Relaxed structures from a DFT study of the Σ13 (111) twist grain boundary in fcc Rh

They can include metastable forms and reference structures, such as a clean host or a free molecule. Learned potentials proposed many of the starting structures, and made any amorphous part.

One form of the boundary (Rh169), relaxed in r2SCAN:
169
Lattice="9.6897 0 0.0089 4.8449 8.3915 0.0087 -2.6637 -1.9691 28.742" pbc="T T T"
Rh 3.542 0.32 0.003
Rh 0.955 0.983 0.01
Rh 5.429 2.273 0.004
Rh 2.821 2.913 0.006
Rh 2.052 -0.105 2.2
Rh 9.129 0.536 2.198
Rh 6.52 1.182 2.2
Rh 3.914 1.827 2.2
Rh 10.994 2.474 2.194
Rh 8.387 3.117 2.198
Rh 5.776 3.76 2.185
Rh 3.163 4.412 2.196
Rh 10.251 5.059 2.198
Rh 7.646 5.707 2.187
Rh 5.026 6.348 2.183
Rh 12.112 6.996 2.195
Rh 9.506 7.639 2.199
Rh 6.148 5.272 4.348
Rh 7.629 0.117 4.402
Rh 5.028 0.739 4.406
Rh 2.431 1.41 4.394
Rh 9.508 2.031 4.392
Rh 6.898 2.686 4.39
Rh 4.289 3.335 4.379
Rh 11.353 3.984 4.391
Rh 8.757 4.629 4.379
Rh 3.537 5.918 4.388
Rh 10.636 6.568 4.402
Rh 8.016 7.212 4.393
Rh 5.404 7.852 4.38
Rh 5.403 2.259 6.517
Rh 7.248 4.215 6.546
Rh 4.683 4.85 6.546
Rh 9.134 6.133 6.519
Rh 6.516 6.75 6.547
Rh 13.603 7.424 6.518
Rh 3.509 0.336 6.623
Rh 0.961 0.939 6.558
Rh 8.037 1.633 6.625
Rh 2.808 2.947 6.557
Rh 9.835 3.54 6.554
Rh 11.744 5.456 6.621
Rh 6.148 -0.323 6.67
Rh 2.04 -0.514 8.848
Rh 8.024 3.305 8.847
Rh 3.497 4.605 8.843
Rh 6.136 5.264 8.799
Rh 4.672 0.09 8.923
Rh 7.234 0.726 8.921
Rh 9.82 1.4 8.923
Rh 2.791 1.994 8.912
Rh 5.389 2.681 8.95
Rh 10.637 4.002 8.917
Rh 11.345 6.58 8.923
Rh 8.742 5.906 8.951
Rh 4.272 7.198 8.952
Rh 6.135 -0.332 11.12
Rh 8.742 0.31 11.089
Rh 1.649 0.958 11.079
Rh 4.274 1.605 11.088
Rh 6.882 2.254 11.078
Rh 9.495 2.908 11.08
Rh 2.419 3.532 11.079
Rh 5.015 4.201 11.064
Rh 7.615 4.821 11.067
Rh 10.23 5.48 11.093
Rh 3.153 6.118 11.08
Rh 5.777 6.764 11.066
Rh 8.367 7.416 11.078
Rh 7.63 -0.766 13.283
Rh 0.547 -0.118 13.27
Rh 3.15 0.529 13.27
Rh 5.763 1.181 13.283
Rh 8.371 1.821 13.273
Rh 1.294 2.466 13.281
Rh 3.903 3.112 13.273
Rh 6.506 3.759 13.27
Rh 9.113 4.398 13.276
Rh 11.724 5.047 13.276
Rh 4.645 5.693 13.27
Rh 7.252 6.335 13.271
Rh 9.854 6.984 13.286
Rh 2.043 -0.547 15.46
Rh 4.645 0.102 15.475
Rh 7.252 0.744 15.476
Rh 0.173 1.39 15.47
Rh 2.784 2.039 15.469
Rh 5.391 2.678 15.475
Rh 7.994 3.325 15.472
Rh 10.604 3.971 15.464
Rh 3.526 4.616 15.473
Rh 6.134 5.256 15.463
Rh 8.747 5.908 15.475
Rh 11.351 6.555 15.475
Rh 4.267 7.203 15.463
Rh 5.762 6.769 17.625
Rh 3.53 -0.979 17.667
Rh 6.12 -0.327 17.679
Rh 8.744 0.319 17.665
Rh 1.667 0.957 17.653
Rh 4.282 1.616 17.678
Rh 6.882 2.236 17.681
Rh 9.479 2.905 17.666
Rh 2.402 3.529 17.665
Rh 5.015 4.183 17.667
Rh 7.623 4.832 17.657
Rh 10.249 5.478 17.667
Rh 3.155 6.127 17.656
Rh 7.625 -0.761 19.794
Rh 0.552 -0.143 19.823
Rh 3.155 0.531 19.794
Rh 1.26 2.435 19.829
Rh 6.508 3.756 19.796
Rh 9.106 4.443 19.834
Rh 2.077 5.037 19.822
Rh 4.663 5.711 19.825
Rh 7.226 6.347 19.823
Rh 5.762 1.173 19.947
Rh 8.4 1.832 19.903
Rh 3.873 3.131 19.899
Rh 9.857 6.951 19.898
Rh 0.153 0.981 22.124
Rh 3.86 4.804 22.12
Rh 8.388 6.101 22.122
Rh 5.749 6.76 22.075
Rh -1.706 -0.987 22.227
Rh 5.382 -0.313 22.198
Rh 2.763 0.304 22.226
Rh 7.214 1.587 22.199
Rh 4.649 2.222 22.199
Rh 2.062 2.897 22.191
Rh 9.09 3.49 22.189
Rh 6.494 4.178 22.229
Rh 10.936 5.498 22.187
Rh 1.261 -0.131 24.343
Rh 6.869 5.698 24.34
Rh 4.268 6.32 24.343
Rh 6.494 -1.415 24.365
Rh 3.881 -0.775 24.353
Rh 8.361 0.519 24.357
Rh 5.749 1.165 24.398
Rh 3.141 1.807 24.366
Rh 0.544 2.453 24.354
Rh 7.608 3.102 24.367
Rh 4.999 3.751 24.355
Rh 2.389 4.406 24.353
Rh 9.466 5.027 24.352
Rh 2.391 -1.202 26.546
Rh -0.214 -0.559 26.55
Rh 1.646 1.378 26.548
Rh 8.734 2.025 26.549
Rh 3.51 3.32 26.547
Rh 7.983 4.609 26.546
Rh 5.377 5.255 26.546
Rh 2.768 5.9 26.547
Rh 9.845 6.542 26.545
Rh 6.871 0.088 26.562
Rh 4.251 0.73 26.558
Rh 6.121 2.677 26.56
Rh 0.903 3.963 26.551
Rh 5.348 -0.357 28.744
Rh 7.215 1.585 28.747
Rh 4.604 2.227 28.742
Rh 2.019 2.882 28.74
Rh 9.076 3.524 28.739
Rh 6.468 4.164 28.742
Rh 3.886 4.824 28.743
Rh 10.942 5.454 28.736
Rh 8.355 6.116 28.742

One form of the boundary (Rh169), relaxed in r2SCAN:
169
Lattice="9.6897 0 -0.0087 4.8449 8.3915 0.0028 -3.3791 -1.5631 28.7435" pbc="T T T"
Rh 4.845 0 0
Rh 2.215 0.672 -0.002
Rh 9.32 1.288 0.014
Rh 6.703 1.929 0.016
Rh 4.075 2.602 -0.001
Rh 11.159 3.252 -0.009
Rh 8.573 3.876 0.014
Rh 3.35 5.164 0.007
Rh 10.434 5.815 0
Rh 12.293 7.744 0
Rh 0.745 0.212 2.189
Rh 7.818 0.869 2.215
Rh 5.215 1.493 2.215
Rh 2.616 2.162 2.197
Rh 9.693 2.786 2.201
Rh 7.082 3.436 2.195
Rh 4.477 4.087 2.18
Rh 11.536 4.739 2.192
Rh 8.94 5.386 2.188
Rh 6.338 6.025 2.151
Rh 3.724 6.672 2.186
Rh 10.818 7.324 2.209
Rh 8.202 7.967 2.194
Rh 8.948 -0.215 4.328
Rh 5.585 3.016 4.328
Rh 4.868 5.595 4.345
Rh 9.318 6.886 4.331
Rh 6.696 7.504 4.349
Rh 3.699 1.088 4.434
Rh 1.155 1.694 4.368
Rh 8.22 2.383 4.441
Rh 2.987 3.707 4.357
Rh 10.022 4.29 4.356
Rh 7.439 4.973 4.351
Rh 11.931 6.217 4.425
Rh 6.332 0.431 4.494
Rh 2.208 0.233 6.646
Rh 8.2 4.06 6.649
Rh 3.676 5.345 6.635
Rh 6.311 6.011 6.582
Rh 4.847 0.834 6.726
Rh 7.408 1.477 6.724
Rh 9.994 2.151 6.714
Rh 2.96 2.739 6.705
Rh 10.814 4.744 6.717
Rh 11.523 7.326 6.721
Rh 5.563 3.424 6.756
Rh 8.92 6.652 6.755
Rh 4.445 7.948 6.756
Rh 7.806 -0.02 8.909
Rh 0.728 0.64 8.882
Rh 3.33 1.264 8.901
Rh 5.938 1.928 8.908
Rh 8.536 2.571 8.906
Rh 1.466 3.212 8.882
Rh 4.06 3.859 8.88
Rh 6.696 4.519 8.869
Rh 9.296 5.136 8.882
Rh 11.912 5.8 8.901
Rh 4.826 6.419 8.867
Rh 7.407 7.09 8.87
Rh 10.03 7.726 8.907
Rh -0.394 -0.45 11.083
Rh 2.208 0.197 11.083
Rh 4.82 0.844 11.09
Rh 7.428 1.489 11.092
Rh 0.348 2.133 11.084
Rh 2.957 2.784 11.082
Rh 5.565 3.432 11.083
Rh 8.172 4.077 11.085
Rh 10.781 4.717 11.084
Rh 3.704 5.361 11.083
Rh 6.31 6.009 11.074
Rh 8.913 6.651 11.083
Rh 11.528 7.3 11.091
Rh 3.701 -0.231 13.27
Rh 6.31 0.414 13.274
Rh 8.921 1.059 13.274
Rh 1.838 1.705 13.268
Rh 4.447 2.352 13.269
Rh 7.056 2.996 13.271
Rh 9.664 3.643 13.271
Rh 2.584 4.287 13.273
Rh 5.194 4.936 13.271
Rh 7.798 5.577 13.276
Rh 10.408 6.223 13.269
Rh 3.329 6.868 13.27
Rh 5.939 7.513 13.272
Rh 5.19 -0.66 15.47
Rh 7.8 -0.015 15.471
Rh 0.722 0.63 15.473
Rh 3.332 1.276 15.466
Rh 5.936 1.917 15.471
Rh 8.545 2.566 15.469
Rh 1.465 3.21 15.471
Rh 4.074 3.857 15.471
Rh 6.682 4.501 15.472
Rh 9.292 5.148 15.474
Rh 2.209 5.794 15.467
Rh 4.82 6.439 15.468
Rh 7.429 7.084 15.472
Rh 3.701 5.364 17.649
Rh -0.398 -0.447 17.651
Rh 2.217 0.202 17.659
Rh 4.82 0.844 17.668
Rh 7.425 1.492 17.659
Rh 0.348 2.136 17.658
Rh 2.957 2.776 17.657
Rh 5.564 3.422 17.659
Rh 8.173 4.069 17.659
Rh 10.781 4.72 17.658
Rh 6.31 6.009 17.652
Rh 8.921 6.656 17.658
Rh 11.524 7.303 17.658
Rh 1.1 -0.873 19.834
Rh -0.782 1.053 19.841
Rh 2.594 4.282 19.836
Rh 5.191 4.925 19.833
Rh 7.799 5.589 19.841
Rh 3.324 6.873 19.833
Rh 3.722 -0.237 19.872
Rh 6.304 0.434 19.875
Rh 1.834 1.717 19.859
Rh 4.433 2.334 19.873
Rh 7.07 2.994 19.862
Rh 9.664 3.641 19.86
Rh 10.402 6.213 19.86
Rh 6.684 -1.095 21.986
Rh -0.394 -0.473 22.021
Rh 2.21 0.201 21.987
Rh 0.315 2.109 22.025
Rh 5.567 3.429 21.986
Rh 8.17 4.114 22.036
Rh 1.135 4.702 22.028
Rh 3.721 5.376 22.017
Rh 6.283 6.019 22.016
Rh 7.453 1.508 22.107
Rh 2.93 2.793 22.093
Rh 8.921 6.62 22.096
Rh 4.819 0.842 22.16
Rh 4.797 6.422 24.248
Rh -0.802 0.636 24.317
Rh 2.91 4.47 24.301
Rh 7.43 5.765 24.308
Rh -2.663 -1.324 24.411
Rh 4.433 -0.651 24.393
Rh 1.811 -0.032 24.411
Rh 6.261 1.258 24.397
Rh 3.691 1.88 24.39
Rh 1.108 2.563 24.386
Rh 8.142 3.146 24.384
Rh 5.545 3.837 24.414
Rh 9.974 5.159 24.374
Rh 2.928 -1.114 26.548
Rh 0.311 -0.471 26.533
Rh -0.407 2.114 26.55
Rh 4.047 3.417 26.547
Rh 1.436 4.067 26.541
Rh 8.513 4.691 26.544
Rh 5.915 5.36 26.527
Rh 3.312 5.984 26.527
Rh 7.405 0.181 26.556
Rh 4.791 0.828 26.591
Rh 2.189 1.467 26.553
Rh 6.653 2.767 26.562
Rh 10.384 6.641 26.552
Rh 2.557 2.977 28.728
Rh 4.426 4.924 28.726
Rh 1.809 5.565 28.728
